Relaxed crystal structures

Pd3Pb (Pm-3m), relaxed in PBEsol:
{"group": "Pm-3m", "cell": {"a": 4.037}, "sites": [["Pd", "3c", 0, 0.5, 0.5], ["Pb", "1a", 0, 0, 0]]}

YPd3 (Pm-3m), relaxed in PBEsol:
{"group": "Pm-3m", "cell": {"a": 4.057}, "sites": [["Y", "1a", 0, 0, 0], ["Pd", "3c", 0, 0.5, 0.5]]}
